Relaxed surfaces of KTa3N12Si6 (P-62m)

Miller indices refer to the conventional cell with roughly a = 5.1 Å, c = 11.6 Å. A slab's termination, or an adsorbate's site, needn't be the most stable one. Unless it was free, the lattice is the bulk crystal's, which may come from another functional.

A (0001) slab (2 K, 24 N, 12 Si and 6 Ta atoms), relaxed in r2SCAN+rVV10:
44
Lattice="5.0965 0 0 0 8.8275 0 0 0 27.4858" pbc="T T F"
K 5.075 0 7.976
N 3.403 0 10.224
N 0.843 1.457 10.217
N 3.402 2.934 10.228
N 0.854 4.414 10.221
N 3.402 5.893 10.228
N 0.843 7.371 10.217
Si 1.705 0 10.807
Si 4.242 1.486 10.806
Si 1.702 2.949 10.759
Si 4.253 4.414 10.755
Si 1.702 5.879 10.759
Si 4.242 7.341 10.806
N 1.7 0 12.492
N 4.249 1.462 12.493
N 1.698 2.932 12.463
N 4.25 4.414 12.461
N 1.698 5.896 12.463
N 4.249 7.365 12.493
Ta 0 2.943 13.734
Ta 2.549 4.414 13.717
Ta 0 5.885 13.734
Ta 0.001 0 13.769
Ta 2.549 1.471 13.751
Ta 2.549 7.357 13.751
N 1.701 0 15.024
N 4.246 1.482 15.023
N 1.701 2.952 14.993
N 4.248 4.414 14.994
N 1.701 5.876 14.993
N 4.246 7.346 15.023
Si 1.705 0 16.73
Si 4.25 1.465 16.727
Si 1.694 2.928 16.679
Si 4.253 4.414 16.679
Si 1.694 5.9 16.679
Si 4.25 7.362 16.727
N 3.402 0 17.265
N 0.854 1.479 17.258
N 3.391 2.957 17.269
N 0.855 4.414 17.261
N 3.391 5.87 17.269
N 0.854 7.348 17.258
K 2.527 4.414 19.51

A (10-10) slab (3 K, 36 N, 18 Si and 9 Ta atoms), relaxed in r2SCAN+rVV10:
66
Lattice="5.0965 0 0 0 11.9258 0 0 0 27.3414" pbc="T T F"
N 1.53 1.398 7.552
N 1.53 10.528 7.552
Ta 0.188 0 7.756
N 3.318 3.696 8.006
N 3.318 8.23 8.006
Si 1.885 2.914 8.096
Si 1.885 9.012 8.096
Ta 2.493 0 9.134
N 4.183 1.259 9.076
N 4.183 10.667 9.076
Si 4.225 3 9.237
Si 4.225 8.926 9.237
K 2.544 5.963 9.33
N 0.822 3.518 9.352
N 0.822 8.408 9.352
Ta 5.071 0 10.624
N 1.681 1.251 10.663
N 1.681 10.675 10.663
Si 1.705 2.959 10.79
N 3.403 3.475 10.788
N 3.403 8.45 10.788
Si 1.705 8.967 10.79
Ta 2.552 0 12.133
N 4.27 1.236 12.17
Si 4.258 2.929 12.209
N 0.858 3.498 12.237
N 0.858 8.428 12.237
Si 4.258 8.997 12.209
N 4.27 10.689 12.17
Ta 0.044 0 13.671
N 1.748 1.245 13.671
Si 1.734 2.935 13.671
N 3.427 3.496 13.671
K 5.079 5.963 13.671
N 3.427 8.43 13.671
Si 1.734 8.991 13.671
N 1.748 10.681 13.671
Si 4.258 2.929 15.133
N 0.858 3.498 15.104
N 0.858 8.428 15.104
Si 4.258 8.997 15.133
Ta 2.552 0 15.208
N 4.27 1.236 15.171
N 4.27 10.689 15.171
Si 1.705 2.959 16.551
N 3.403 3.475 16.553
N 3.403 8.45 16.553
Si 1.705 8.967 16.551
Ta 5.071 0 16.718
N 1.681 1.251 16.678
N 1.681 10.675 16.678
N 0.822 3.518 17.989
K 2.544 5.963 18.012
N 0.822 8.408 17.989
Si 4.225 3 18.105
Si 4.225 8.926 18.105
Ta 2.493 0 18.207
N 4.183 1.259 18.266
N 4.183 10.667 18.266
Si 1.885 2.914 19.245
Si 1.885 9.012 19.245
N 3.318 3.696 19.336
N 3.318 8.23 19.336
Ta 0.188 0 19.585
N 1.53 1.398 19.789
N 1.53 10.528 19.789

A (10-11) slab (3 K, 36 N, 18 Si and 9 Ta atoms), relaxed in r2SCAN+rVV10 with the first 26 atoms held:
66
Lattice="5.0965 0 0 2.5483 12.7163 0 0 0 29.0514" pbc="T T F"
Si 1.696 6.367 12.127
N 4.249 10.84 12.208
N 1.698 7.954 12.71
Si 4.254 12.426 12.795
N 3.404 0.243 12.993
Ta 5.097 9.142 13.148
N 5.943 5.322 13.309
Si 4.244 5.86 13.497
N 6.795 10.329 13.589
K 5.097 2.528 13.838
N 4.246 7.444 14.088
Si 6.792 11.913 14.18
N 3.395 12.451 14.367
Ta 2.548 8.631 14.528
N 3.404 4.813 14.684
Si 1.705 5.347 14.882
N 4.246 9.819 14.967
N 1.7 6.933 15.468
Si 4.244 11.406 15.549
N 5.943 11.936 15.757
Ta 5.097 8.12 15.908
N 5.943 4.304 16.059
Si 4.244 4.835 16.267
N 6.797 9.308 16.348
N 4.246 6.422 16.849
Si 6.802 10.894 16.934
N 5.859 7.106 7.927
Si 4.415 7.773 8.283
N 4.061 9.393 8.333
Ta 2.735 10.643 9
N 3.349 6.81 9.285
Si 1.65 7.328 9.33
N 4.068 12.061 9.264
K 4.019 3.917 9.684
N 6.712 9.025 9.814
Si 1.881 0.604 10.27
Ta 5.032 10.2 10.303
N 3.338 1.37 10.413
N 5.92 6.358 10.622
N 6.715 11.406 10.667
Si 4.24 6.886 10.819
N 4.219 8.516 11.311
Si 4.214 0.276 11.381
N 0.814 0.734 11.654
Ta 2.512 9.691 11.703
N 3.392 5.84 11.951
N 3.398 11.419 17.096
N 3.364 3.818 17.418
Ta 2.516 7.572 17.363
Si 1.667 4.273 17.664
N 4.217 8.753 17.744
K 2.331 0.965 18.29
Si 4.238 10.392 18.257
N 1.621 5.864 18.381
N 5.926 10.899 18.434
N 0.791 3.195 18.636
Si 4.446 3.972 18.792
Ta 5.03 7.069 18.753
N 6.713 8.236 19.236
Si 6.754 9.941 19.738
N 4.081 5.231 19.791
N 3.353 10.435 19.775
Ta 2.73 6.628 20.064
N 4.062 7.868 20.712
Si 4.419 9.491 20.778
N 5.874 10.118 21.143

A (20-21) slab (5 K, 60 N, 30 Si and 15 Ta atoms), relaxed in r2SCAN+rVV10 with the first 43 atoms held:
110
Lattice="5.0965 0 0 2.5483 24.2565 0 0 0 26.9648" pbc="T T F"
N 5.943 19.719 11.391
N 1.698 12.437 11.544
Si 4.244 20.277 11.506
K 2.548 5.06 11.677
Si 1.696 14.1 11.847
N 4.246 21.94 11.809
N 3.395 14.658 11.962
Ta 2.548 23.186 12.038
N 0.856 7.456 12.12
Si 4.254 8.016 12.224
N 1.698 0.174 12.27
N 4.249 9.678 12.531
Si 1.696 1.836 12.582
N 3.395 2.398 12.675
Ta 2.548 10.924 12.762
N 3.395 19.449 12.849
Si 6.792 20.011 12.941
N 4.249 12.169 12.992
Si 4.254 13.831 13.3
N 6.795 21.673 13.253
N 5.952 14.391 13.403
Ta 5.097 22.918 13.485
N 3.395 7.189 13.561
Si 1.696 7.747 13.676
N 6.795 24.163 13.714
K 2.548 16.787 13.847
Si 4.244 1.57 14.018
N 1.698 9.41 13.979
N 0.846 2.128 14.132
Ta 5.097 10.656 14.208
N 5.952 19.183 14.29
N 1.698 11.901 14.44
Si 4.254 19.743 14.394
N 4.249 21.405 14.701
Si 1.696 13.562 14.752
N 3.395 14.124 14.845
Ta 2.548 22.65 14.932
N 0.846 6.919 15.019
Si 4.244 7.482 15.111
N 4.249 23.895 15.162
N 4.246 9.143 15.423
Si 1.705 1.301 15.47
N 3.404 1.861 15.573
N 3.335 8.086 7.928
N 1.519 10.364 7.98
Si 1.877 8.751 8.184
Ta 5.274 11.683 8.41
N 1.53 13.109 8.441
N 5.876 20.054 8.639
N 4.1 22.401 8.692
Si 4.443 20.805 8.884
N 1.552 0.847 9.197
Si 1.899 14.515 9.214
N 3.338 15.311 9.241
Ta 2.742 23.714 9.173
N 5.907 7.996 9.328
Si 4.21 8.475 9.291
N 4.165 10.245 9.502
K 4.975 17.532 9.487
Ta 2.481 11.473 9.777
Si 1.894 2.275 9.939
N 4.168 12.722 9.942
N 3.335 3.042 9.974
N 3.373 19.98 9.999
Si 6.772 20.498 9.997
N 6.739 22.235 10.231
Si 4.213 14.407 10.374
N 5.911 14.903 10.542
Ta 5.055 23.461 10.529
N 4.193 0.451 10.691
N 3.385 7.763 10.741
Si 1.695 8.276 10.817
Si 4.225 2.158 11.093
N 1.671 9.986 11.06
Ta 5.066 11.213 11.234
N 0.825 2.643 11.275
Ta 2.516 10.366 15.73
N 3.364 18.921 15.685
N 4.221 11.612 15.918
Si 6.768 19.435 15.876
K 5.035 4.207 16.12
Si 4.243 13.32 16.143
N 5.941 13.828 16.247
N 6.736 21.122 16.284
N 3.37 6.684 16.426
Ta 5.056 22.37 16.442
Si 1.67 7.154 16.606
N 6.738 23.588 16.73
Si 4.216 1.071 16.979
N 0.815 1.595 16.959
N 1.627 8.856 17.035
N 5.891 18.525 17.014
Si 4.43 19.292 17.025
Ta 5.03 10.104 17.19
N 1.618 11.324 17.483
N 0.777 6.274 17.729
Si 1.663 13.045 17.662
N 3.344 13.617 17.652
Si 4.437 7.052 17.762
N 4.089 20.711 17.786
Ta 2.752 22.148 17.802
Si 1.891 0.824 18.098
K 6.435 16.139 18.079
N 3.353 1.491 18.348
N 4.088 23.467 18.266
N 4.087 8.468 18.529
Ta 2.734 9.865 18.556
Si 4.417 12.817 18.779
N 4.065 11.22 19.011
N 5.867 13.553 19.002

A (20-21) slab (5 K, 60 N, 30 Si and 15 Ta atoms), relaxed in r2SCAN+rVV10 with the first 47 atoms held:
110
Lattice="5.0965 0 0 2.5483 24.2565 0 0 0 28.4062" pbc="T T F"
N 3.395 14.124 11.946
Ta 2.548 22.65 12.033
N 0.846 6.919 12.12
Si 4.244 7.482 12.213
N 4.249 23.895 12.263
N 4.246 9.143 12.525
Si 1.705 1.301 12.571
N 3.404 1.861 12.675
Ta 2.548 10.388 12.756
N 3.395 18.916 12.833
Si 6.792 19.474 12.947
N 4.246 11.634 12.986
K 5.097 4.257 13.118
Si 4.244 13.297 13.289
N 6.795 21.137 13.251
N 5.943 13.855 13.403
Ta 5.097 22.382 13.48
N 3.404 6.653 13.561
Si 1.705 7.213 13.665
N 6.795 23.627 13.711
Si 4.244 1.033 14.023
N 1.7 8.875 13.973
N 0.846 1.595 14.116
Ta 5.097 10.12 14.203
N 5.943 18.646 14.29
N 1.7 11.366 14.434
Si 4.244 19.208 14.383
Si 1.705 13.028 14.741
N 4.246 20.87 14.695
N 3.404 13.588 14.845
Ta 2.548 22.115 14.926
N 0.846 6.386 15.003
Si 4.244 6.944 15.117
N 4.246 23.36 15.156
K 5.097 15.984 15.288
N 4.246 8.607 15.421
Si 1.696 0.767 15.459
N 3.395 1.325 15.573
Ta 2.548 9.853 15.65
N 3.404 18.379 15.731
Si 6.802 18.939 15.835
N 4.246 11.098 15.881
N 6.797 20.602 16.143
Si 4.244 12.759 16.193
N 5.943 13.321 16.286
Ta 5.097 21.847 16.373
N 3.395 6.116 16.46
N 1.519 9.807 7.932
N 3.285 7.411 7.983
Si 1.867 8.219 8.186
Ta 5.277 11.159 8.404
N 1.521 12.567 8.434
K 2.332 4.98 9.219
Si 1.882 13.974 9.219
N 3.319 14.754 9.242
N 0.803 7.407 9.324
Si 4.205 7.944 9.298
N 4.162 9.678 9.466
Ta 2.479 10.92 9.76
N 4.17 12.17 9.918
N 3.343 19.28 10.076
N 6.65 21.595 10.134
Si 6.994 19.997 10.318
Si 4.22 13.87 10.355
N 4.143 0.027 10.63
N 5.916 14.349 10.557
Ta 5.316 22.893 10.635
N 3.377 7.193 10.729
Si 1.689 7.75 10.838
N 1.672 9.435 11.047
K 2.555 16.761 10.98
Ta 5.054 10.665 11.23
Si 4.482 1.451 11.371
N 0.848 2.211 11.396
N 5.929 19.182 11.433
Si 4.233 19.695 11.441
N 1.676 11.886 11.492
N 4.213 21.431 11.69
Si 1.7 13.56 11.891
Si 1.7 6.68 16.526
N 6.765 23.061 16.722
N 1.669 8.352 16.917
Si 4.234 0.54 16.968
N 0.831 1.06 16.969
N 5.942 18.052 16.986
Si 4.485 18.776 17.03
Ta 5.065 9.58 17.193
N 1.663 10.814 17.36
K 2.553 3.482 17.481
Si 1.7 12.542 17.603
N 3.392 13.008 17.675
N 4.161 20.23 17.729
Ta 2.773 21.584 17.769
N 0.817 5.891 17.852
Si 1.898 0.236 18.082
Si 4.22 6.382 18.058
N 4.11 22.892 18.246
N 3.341 0.957 18.329
N 4.166 8.077 18.48
Ta 2.472 9.328 18.644
N 4.164 10.545 18.919
Si 4.211 12.322 19.124
N 5.907 12.795 19.092
N 3.312 5.5 19.167
Si 1.88 6.292 19.191
N 1.517 7.698 19.966
Ta 5.262 9.116 20.02
Si 1.877 12.044 20.231
N 1.519 10.428 20.433
N 3.339 12.698 20.493

A (10-12) slab (3 K, 36 N, 18 Si and 9 Ta atoms), relaxed in r2SCAN+rVV10 with the first 31 atoms held:
66
Lattice="5.0965 0 0 0 14.8374 0 0 0 29.2208" pbc="T T F"
Ta 2.548 6.96 12.248
K 0 14.378 12.248
N 0.846 2.371 12.519
N 1.698 5.066 12.678
Si 4.244 2.836 12.849
Si 1.696 10.215 12.82
N 4.249 7.977 13.001
N 3.395 10.666 13.167
Ta 0 6.084 13.43
N 3.404 1.499 13.697
N 4.246 4.192 13.858
Si 1.705 1.957 14.036
Si 4.254 9.336 14.007
N 1.698 7.101 14.184
N 0.856 9.794 14.346
Ta 2.548 5.209 14.613
N 0.846 0.627 14.875
N 1.7 3.316 15.042
Si 4.244 1.078 15.223
Si 1.696 8.458 15.194
N 4.246 6.227 15.365
N 3.395 8.922 15.524
Ta 0 4.334 15.795
K 2.548 11.752 15.795
N 3.395 14.583 16.066
N 4.246 2.44 16.225
Si 1.696 0.21 16.396
Si 4.244 7.589 16.367
N 1.7 5.351 16.549
N 0.846 8.04 16.715
Ta 2.548 3.458 16.978
K 5.07 2.972 7.842
N 0.767 5.52 7.862
Si 4.436 6.144 8.403
N 4.09 7.684 8.851
N 3.374 4.901 9.054
Si 1.681 5.404 9.289
Ta 2.754 8.67 9.893
N 0.842 4.091 10.225
N 1.646 6.878 10.198
N 4.099 9.948 10.501
Si 4.247 4.534 10.576
Ta 5.06 7.867 10.998
N 3.389 3.228 11.363
N 4.246 5.966 11.483
Si 1.697 3.682 11.701
N 1.654 8.902 11.693
Si 4.468 10.873 11.818
N 0.832 11.553 12.162
N 0.838 13.725 17.038
Si 4.492 14.407 17.423
N 1.652 1.534 17.507
Si 1.696 6.751 17.557
N 4.23 4.451 17.736
N 3.389 7.16 17.824
Ta 5.041 2.562 18.226
N 4.114 0.532 18.704
Si 4.249 5.919 18.7
N 1.642 3.535 18.991
N 0.843 6.282 18.981
Ta 2.729 1.781 19.356
Si 1.669 5.042 19.97
N 3.364 5.479 20.148
N 4.086 2.772 20.293
Si 4.434 4.311 20.839
N 0.805 4.755 21.364

A (11-23) slab (5 K, 60 N, 30 Si and 15 Ta atoms), relaxed in r2SCAN+rVV10 with the first 54 atoms held:
110
Lattice="8.8275 0 0 4.4137 14.1657 0 0 0 28.3636" pbc="T T F"
N 4.414 6.681 11.864
N 7.355 6.682 11.862
N 10.3 6.682 11.862
Si 5.891 11.614 11.994
Si 8.827 11.609 12.002
Si 11.764 11.614 11.994
N 1.466 3.864 12.071
N 4.414 3.859 12.079
N 7.362 3.864 12.071
K 4.414 0.894 12.189
Si 2.937 3.885 13.093
Si 5.891 3.885 13.093
Si 8.827 3.88 13.101
N 4.414 8.813 13.231
N 7.355 8.814 13.229
N 10.3 8.814 13.229
Ta 2.942 7.29 13.261
Ta 5.885 7.29 13.261
Ta 8.827 7.29 13.261
N 5.88 11.177 13.732
N 8.827 11.172 13.74
N 11.775 11.177 13.732
N 2.941 5.307 14.008
N 5.886 5.307 14.008
N 8.827 5.306 14.009
Si 4.414 10.234 14.148
Si 7.35 10.239 14.139
Si 10.304 10.239 14.139
N 2.948 2.489 14.216
N 5.88 2.489 14.216
N 8.827 2.484 14.224
K 4.414 13.685 14.334
Si 1.477 2.51 15.238
Si 4.414 2.505 15.247
Si 7.35 2.51 15.238
Ta 4.414 5.914 15.407
Ta 7.356 5.914 15.407
Ta 10.299 5.914 15.407
N 2.941 7.439 15.374
N 5.886 7.439 15.374
N 8.827 7.438 15.376
N 4.414 9.797 15.885
N 7.362 9.802 15.877
N 10.293 9.802 15.877
N 1.472 3.932 16.153
N 4.414 3.931 16.155
N 7.355 3.932 16.153
Si 2.937 8.864 16.285
Si 5.891 8.864 16.285
Si 8.827 8.859 16.293
N 1.466 1.113 16.361
N 4.414 1.108 16.369
N 7.362 1.113 16.361
K 8.827 12.31 16.479
K 4.414 6.713 5.534
N 4.414 6.327 7.934
N 7.34 6.374 7.882
N 10.315 6.374 7.882
Si 2.942 6.454 8.736
Si 5.885 6.454 8.736
Si 8.827 6.473 8.686
N 2.941 7.948 9.689
N 5.887 7.948 9.689
N 8.827 7.951 9.676
N 2.939 5.173 10.023
N 5.888 5.173 10.023
N 8.827 5.184 9.997
K 8.827 0.508 10.494
Ta 4.414 8.726 10.84
Ta 7.357 8.714 10.844
Ta 10.298 8.714 10.844
Si 4.414 5.196 10.91
Si 7.362 5.199 10.905
Si 10.293 5.199 10.905
N 5.89 10.102 11.104
N 8.827 10.097 11.117
N 11.765 10.102 11.104
N 7.359 12.448 11.746
N 10.296 12.448 11.746
N 4.414 12.438 11.762
Si 2.937 0.889 17.4
Si 5.891 0.889 17.4
Si 8.827 0.989 17.354
N 4.414 5.986 17.529
N 7.361 5.982 17.532
N 10.294 5.982 17.532
Ta 2.944 4.465 17.626
Ta 5.883 4.465 17.626
Ta 8.827 4.453 17.625
N 2.939 8.346 17.964
N 5.889 8.346 17.964
N 8.827 8.352 17.97
Si 4.414 7.499 18.394
Si 7.354 7.494 18.395
Si 10.301 7.494 18.395
N 2.937 2.316 18.494
N 5.89 2.316 18.494
N 8.827 2.295 18.524
Ta 4.414 3.146 19.65
Ta 1.484 3.154 19.665
Ta 7.343 3.154 19.665
N 2.944 4.56 19.95
N 5.884 4.56 19.95
N 8.827 4.552 19.972
N 4.414 7.008 20.063
N 7.357 7.001 20.067
N 10.298 7.001 20.067
Si 8.827 6.197 20.615
Si 2.95 6.199 20.661
Si 5.877 6.199 20.661

A (11-20) slab (5 K, 60 N, 30 Si and 15 Ta atoms), relaxed in r2SCAN+rVV10 with the first 44 atoms held:
110
Lattice="8.8275 0 0 0 11.9258 0 0 0 28.3013" pbc="T T F"
N 1.472 1.266 12.026
N 4.414 1.266 12.029
N 7.355 1.266 12.026
Si 1.477 2.957 12.024
Si 4.414 2.957 12.034
Si 7.35 2.957 12.024
Si 1.477 8.969 12.024
Si 4.414 8.969 12.034
Si 7.35 8.969 12.024
N 1.472 10.659 12.026
N 4.414 10.659 12.029
N 7.355 10.659 12.026
Ta 0 0 12.877
Ta 2.942 0 12.877
Ta 5.885 0 12.877
K 0 5.963 12.877
N 1.466 3.527 13.723
N 4.414 3.527 13.732
N 7.362 3.527 13.723
N 1.466 8.399 13.723
N 4.414 8.399 13.732
N 7.362 8.399 13.723
N 0 1.266 14.577
N 2.941 1.266 14.575
N 5.886 1.266 14.575
Si 0 2.957 14.582
Si 2.937 2.957 14.572
Si 5.891 2.957 14.572
Si 0 8.969 14.582
Si 2.937 8.969 14.572
Si 5.891 8.969 14.572
N 0 10.659 14.577
N 2.941 10.659 14.575
N 5.886 10.659 14.575
Ta 1.471 0 15.425
Ta 4.414 0 15.425
Ta 7.356 0 15.425
K 4.414 5.963 15.425
N 0 3.527 16.28
N 2.948 3.527 16.271
N 5.88 3.527 16.271
N 0 8.399 16.28
N 2.948 8.399 16.271
N 5.88 8.399 16.271
K 0 5.963 7.813
N 1.462 3.649 8.921
N 4.414 3.591 8.909
N 7.366 3.649 8.921
N 1.462 8.277 8.921
N 4.414 8.335 8.909
N 7.366 8.277 8.921
N 0 1.298 9.539
N 2.938 1.288 9.524
N 5.89 1.288 9.524
Si 2.933 3.05 9.49
Si 5.894 3.05 9.49
Si 0 3.066 9.524
Si 0 8.859 9.524
Si 2.933 8.876 9.49
Si 5.894 8.876 9.49
N 0 10.627 9.539
N 2.938 10.637 9.524
N 5.89 10.637 9.524
Ta 1.469 0 10.062
Ta 4.414 0 10.054
Ta 7.358 0 10.062
K 4.414 5.963 10.081
N 0 3.504 11.31
N 2.946 3.495 11.289
N 5.882 3.495 11.289
N 0 8.422 11.31
N 2.946 8.431 11.289
N 5.882 8.431 11.289
Si 1.476 2.964 17.104
Si 4.414 2.959 17.103
Si 7.351 2.964 17.104
Si 1.476 8.962 17.104
Si 4.414 8.967 17.103
Si 7.351 8.962 17.104
N 1.475 1.239 17.167
N 4.414 1.235 17.163
N 7.352 1.239 17.167
N 1.475 10.687 17.167
N 4.414 10.69 17.163
N 7.352 10.687 17.167
Ta 0 0 18.078
Ta 2.944 0 18.084
Ta 5.883 0 18.084
K 0 5.963 18.071
N 1.465 3.493 18.763
N 4.414 3.482 18.754
N 7.363 3.493 18.763
N 1.465 8.433 18.763
N 4.414 8.444 18.754
N 7.363 8.433 18.763
Si 2.946 3.121 19.71
Si 5.881 3.121 19.71
Si 2.946 8.805 19.71
Si 5.881 8.805 19.71
Si 0 3.108 19.785
Si 0 8.817 19.785
N 0 1.326 19.965
N 2.942 1.352 19.979
N 5.885 1.352 19.979
N 0 10.6 19.965
N 2.942 10.574 19.979
N 5.885 10.574 19.979
Ta 1.478 0 20.491
Ta 4.414 0 20.495
Ta 7.349 0 20.491

A (11-21) slab (5 K, 60 N, 30 Si and 15 Ta atoms), relaxed in r2SCAN+rVV10 with the first 40 atoms held:
110
Lattice="8.8275 0 0 4.4137 12.195 0 0 0 27.9294" pbc="T T F"
N 1.466 2.207 11.746
N 7.362 2.207 11.746
N 4.414 2.205 11.755
N 4.414 12.013 12.109
N 7.355 12.014 12.107
N 10.3 12.014 12.107
Si 2.937 1.472 12.457
Si 5.891 1.472 12.457
Si 8.827 1.47 12.467
Ta 5.885 10.598 12.673
Ta 8.827 10.598 12.673
Ta 11.77 10.598 12.673
N 4.414 6.97 12.773
N 7.362 6.972 12.764
N 10.293 6.972 12.764
Si 8.827 7.349 13.723
Si 2.937 7.351 13.714
Si 5.891 7.351 13.714
K 4.414 4.234 13.919
N 5.886 9.004 14.069
N 8.827 9.004 14.071
N 11.769 9.004 14.069
N 2.948 1.674 14.238
N 5.88 1.674 14.238
N 8.827 1.672 14.247
N 5.886 11.481 14.599
N 8.827 11.481 14.601
N 11.769 11.481 14.599
Si 1.477 0.94 14.949
Si 7.35 0.94 14.949
Si 4.414 0.938 14.959
Ta 4.414 10.065 15.165
Ta 7.356 10.065 15.165
Ta 10.299 10.065 15.165
N 2.948 6.439 15.256
N 5.88 6.439 15.256
N 8.827 6.438 15.265
Si 4.414 6.817 16.215
Si 7.35 6.819 16.206
Si 10.304 6.819 16.206
K 4.414 4.86 8.048
N 7.351 7.87 8.038
N 10.304 7.87 8.038
N 4.414 7.761 8.079
Si 5.875 8.263 8.732
Si 8.827 8.281 8.721
Si 11.78 8.263 8.732
N 5.881 9.993 9.094
N 8.827 10.008 9.089
N 11.773 9.993 9.094
N 2.951 2.732 9.419
N 5.876 2.732 9.419
N 8.827 2.701 9.432
N 1.479 0.321 9.637
N 7.349 0.321 9.637
N 4.414 0.33 9.67
Si 1.479 2.059 9.917
Si 7.349 2.059 9.917
Ta 4.414 11.126 9.88
Ta 7.357 11.155 9.899
Ta 10.298 11.155 9.899
Si 4.414 2.074 9.955
N 2.938 7.523 10.409
N 5.889 7.523 10.409
N 8.827 7.534 10.405
K 8.827 4.808 11.013
Si 4.414 7.855 11.225
Si 7.352 7.886 11.227
Si 10.302 7.886 11.227
N 4.414 9.608 11.565
N 7.358 9.621 11.563
N 10.297 9.621 11.563
K 8.827 3.711 16.313
N 4.414 8.491 16.614
N 7.36 8.491 16.611
N 10.295 8.491 16.611
N 1.467 1.088 16.709
N 4.414 1.08 16.718
N 7.361 1.088 16.709
N 4.414 10.893 17.123
N 7.352 10.899 17.132
N 10.303 10.899 17.132
Si 2.943 0.405 17.43
Si 5.884 0.405 17.43
Si 8.827 0.392 17.417
N 4.414 5.946 17.71
N 7.368 5.938 17.695
N 10.287 5.938 17.695
Ta 5.883 9.509 17.761
Ta 8.827 9.497 17.762
Ta 11.772 9.509 17.761
Si 8.827 6.124 18.712
Si 2.94 6.033 18.766
Si 5.888 6.033 18.766
N 8.827 0.557 19.138
N 2.949 0.568 19.162
N 5.879 0.568 19.162
N 2.936 7.78 19.325
N 5.891 7.78 19.325
N 8.827 7.787 19.34
K 4.414 3.168 19.834
N 5.883 10.408 19.902
N 8.827 10.387 19.892
N 11.772 10.408 19.902
Si 1.464 0.007 20.007
Si 7.364 0.007 20.007
Ta 4.414 8.967 20.105
Ta 7.343 8.982 20.113
Ta 10.312 8.982 20.113
Si 8.827 12.171 20.087

A (11-23) slab (5 K, 60 N, 30 Si and 15 Ta atoms), relaxed in r2SCAN+rVV10 with the first 38 atoms held:
110
Lattice="8.8275 0 0 4.4137 14.1657 0 0 0 26.2183" pbc="T T F"
Ta 4.414 8.665 11.116
Ta 7.356 8.665 11.116
Ta 10.299 8.665 11.116
N 4.414 12.547 11.594
N 7.362 12.552 11.586
N 10.293 12.552 11.586
N 4.414 6.681 11.864
N 7.355 6.682 11.862
N 10.3 6.682 11.862
Si 5.891 11.614 11.994
Si 8.827 11.609 12.002
Si 11.764 11.614 11.994
N 1.466 3.864 12.071
N 4.414 3.859 12.079
N 7.362 3.864 12.071
K 4.414 0.894 12.189
Si 2.937 3.885 13.093
Si 5.891 3.885 13.093
Si 8.827 3.88 13.101
N 4.414 8.813 13.231
N 7.355 8.814 13.229
N 10.3 8.814 13.229
Ta 2.942 7.29 13.261
Ta 5.885 7.29 13.261
Ta 8.827 7.29 13.261
N 5.88 11.177 13.732
N 8.827 11.172 13.74
N 11.775 11.177 13.732
N 2.941 5.307 14.008
N 5.886 5.307 14.008
N 8.827 5.306 14.009
Si 4.414 10.234 14.148
Si 7.35 10.239 14.139
Si 10.304 10.239 14.139
N 2.948 2.489 14.216
N 5.88 2.489 14.216
N 8.827 2.484 14.224
K 4.414 13.685 14.334
K 4.414 3.765 7.816
N 4.414 6.466 7.928
N 7.35 6.523 7.931
N 10.305 6.523 7.931
Si 2.943 6.624 8.688
Si 5.884 6.624 8.688
Si 8.827 6.587 8.671
N 4.414 11.473 8.896
N 7.354 11.486 8.88
N 10.301 11.486 8.88
Ta 5.89 10.236 9.058
Ta 8.827 10.24 9.063
Ta 11.765 10.236 9.058
N 2.953 8.256 9.541
N 5.875 8.256 9.541
N 8.827 8.262 9.526
N 5.872 13.884 9.578
N 8.827 13.89 9.601
N 11.783 13.884 9.578
K 8.827 2.162 9.701
Si 7.349 13.163 9.845
Si 10.306 13.163 9.845
Si 4.414 13.133 9.867
N 2.949 5.262 9.995
N 5.878 5.262 9.995
N 8.827 5.255 9.995
Si 4.414 5.242 10.922
Si 7.354 5.241 10.907
Si 10.301 5.241 10.907
N 5.887 10.215 11.035
N 8.827 10.213 11.041
N 11.768 10.215 11.035
Si 1.487 2.47 15.19
Si 4.414 2.474 15.21
Si 7.341 2.47 15.19
Ta 4.414 5.907 15.416
N 2.917 7.412 15.401
N 5.911 7.412 15.401
N 8.827 7.412 15.366
Ta 7.379 5.899 15.463
Ta 10.276 5.899 15.463
N 4.414 9.771 15.856
N 7.363 9.802 15.851
N 10.292 9.802 15.851
N 1.496 3.897 16.127
N 4.414 3.918 16.137
N 7.332 3.897 16.127
Si 8.827 8.868 16.235
Si 2.927 8.887 16.273
Si 5.901 8.887 16.273
N 1.454 1.19 16.414
N 4.414 1.198 16.381
N 7.373 1.19 16.414
K 8.827 12.342 16.684
Si 8.827 1.572 17.317
Si 2.976 1.253 17.506
Si 5.852 1.253 17.506
Ta 2.929 4.3 17.539
Ta 5.898 4.3 17.539
Ta 8.827 4.39 17.542
N 7.36 5.833 17.797
N 10.295 5.833 17.797
N 4.414 5.781 17.925
N 8.827 8.374 17.882
Si 4.414 7.436 18.009
N 2.929 8.303 17.96
N 5.898 8.303 17.96
N 2.937 2.688 18.447
N 5.891 2.688 18.447
N 8.827 2.718 18.498
Si 7.433 7.448 18.494
Si 10.222 7.448 18.494
